Relaxed crystal structures

Co2(OH)3Cl (R-3m), relaxed in r2SCAN:
{"group": "R-3m", "cell": {"a": 6.86, "c": 14.228}, "sites": [["Co", "3a", 0, 0, 0], ["Co", "9d", 0.5, 0, 0.5], ["O", "18h", 0.1308, 0.8692, 0.0995], ["H", "18h", 0.1307, 0.8693, 0.5989], ["Cl", "6c", 0, 0, 0.2839]]}

Co2SiO4 (Fd-3m), relaxed in r2SCAN:
{"group": "Fd-3m", "origin": 2, "cell": {"a": 8.133}, "sites": [["Si", "8a", 0.125, 0.125, 0.125], ["Co", "16d", 0.5, 0.5, 0.5], ["O", "32e", 0.2425, 0.2425, 0.2425]]}

LiCoBO3 (P-1), relaxed in r2SCAN:
{"group": "P-1", "cell": {"a": 5.1, "b": 5.095, "c": 5.852, "alpha": 90.07, "beta": 65.81, "gamma": 119.95}, "sites": [["Li", "2i", 0.5638, 0.4388, 0.1748], ["Co", "2i", 0.8342, 0.0878, 0.2799], ["B", "2i", 0.1824, 0.7626, 0.2393], ["O", "2i", 0.949, 0.7774, 0.1891], ["O", "2i", 0.3892, 0.0066, 0.3175], ["O", "2i", 0.2236, 0.5172, 0.2045]]}

CoB2O4 (I-4), relaxed in r2SCAN:
{"group": "I-4", "cell": {"a": 4.209, "c": 6.585}, "sites": [["Co", "2d", 0, 0.5, 0.75], ["B", "2a", 0, 0, 0], ["B", "2c", 0, 0.5, 0.25], ["O", "8g", 0.1502, 0.2494, 0.124]]}

CoB2O4 (Pc), relaxed in r2SCAN:
{"group": "Pn", "cell": {"a": 4.403, "b": 4.514, "c": 5.923, "beta": 90.22}, "sites": [["Co", "2a", 0.495, 0.1921, 0.123], ["B", "2a", 0.0072, 0.7989, 0.1275], ["B", "2a", 0.0053, 0.3076, 0.3784], ["O", "2a", 0.3359, 0.784, 0.0797], ["O", "2a", 0.3337, 0.2798, 0.4253], ["O", "2a", 0.9329, 0.1184, 0.1809], ["O", "2a", 0.928, 0.6168, 0.3262]]}

Co(OH)2 (Fdd2), relaxed in r2SCAN:
{"group": "Fdd2", "cell": {"a": 4.699, "b": 16.991, "c": 4.73}, "sites": [["Co", "8a", 0, 0, 0], ["O", "16b", 0.7404, 0.061, 0.2372], ["H", "16b", 0.8439, 0.1021, 0.3406]]}

CoHBO3 (Cc), relaxed in r2SCAN:
{"group": "Cc", "cell": {"a": 9.238, "b": 5.097, "c": 4.326, "beta": 92.8}, "sites": [["Co", "4a", 0.165, 0.3184, 0.962], ["B", "4a", -0.0014, 0.1508, 0.4701], ["O", "4a", -0.0028, 0.1014, 0.8055], ["O", "4a", 0.1274, 0.3025, 0.4075], ["O", "4a", 0.8639, 0.3091, 0.3889], ["H", "4a", 0.8673, 0.3929, 0.1868]]}

CoHBO3 (Cc), relaxed in r2SCAN:
{"group": "Cc", "cell": {"a": 4.884, "b": 9.526, "c": 4.499, "beta": 93.18}, "sites": [["Co", "4a", 0.987, 0.7569, 0.487], ["B", "4a", 0.0015, 0.9309, -0.0115], ["O", "4a", 0.0762, 0.9463, 0.3096], ["O", "4a", 0.1101, 0.7997, 0.8929], ["O", "4a", 0.6858, 0.9232, 0.9531], ["H", "4a", 0.6214, 0.9785, 0.7795]]}

Co3Si2O5(OH)4 (P31m), relaxed in r2SCAN:
{"group": "P31m", "cell": {"a": 5.319, "c": 7.362}, "sites": [["Co", "3c", 0.3339, 0, 0.4596], ["Si", "2b", "1/3", "2/3", 0.0789], ["O", "2b", "1/3", "2/3", 0.2957], ["O", "3c", 0.5118, 0, 0.9976], ["O", "3c", 0.6626, 0, 0.5978], ["O", "1a", 0, 0, 0.3126], ["H", "3c", 0.6547, 0, 0.7286], ["H", "1a", 0, 0, 0.1819]]}

CoHBO3 (P-1), relaxed in r2SCAN:
{"group": "P-1", "cell": {"a": 4.473, "b": 5.317, "c": 5.63, "alpha": 85.4, "beta": 68.01, "gamma": 114.41}, "sites": [["H", "2i", 0.4744, 0.5642, 0.223], ["Co", "2i", 0.8768, 0.1051, 0.2663], ["B", "2i", 0.1645, 0.7539, 0.2381], ["O", "2i", 0.9049, 0.7566, 0.1707], ["O", "2i", 0.3512, -0.0253, 0.3227], ["O", "2i", 0.2362, 0.5216, 0.2225]]}

CoB2O4 (Imm2), relaxed in r2SCAN:
{"group": "Imm2", "cell": {"a": 7.494, "b": 7.519, "c": 4.148}, "sites": [["Co", "2a", 0, 0, 0], ["Co", "2b", 0, 0.5, 0.2065], ["B", "8e", 0.1744, 0.1758, 0.4993], ["O", "4c", 0.1932, 0, 0.3376], ["O", "4d", 0, 0.1912, 0.6629], ["O", "8e", 0.1864, 0.312, 0.2472]]}
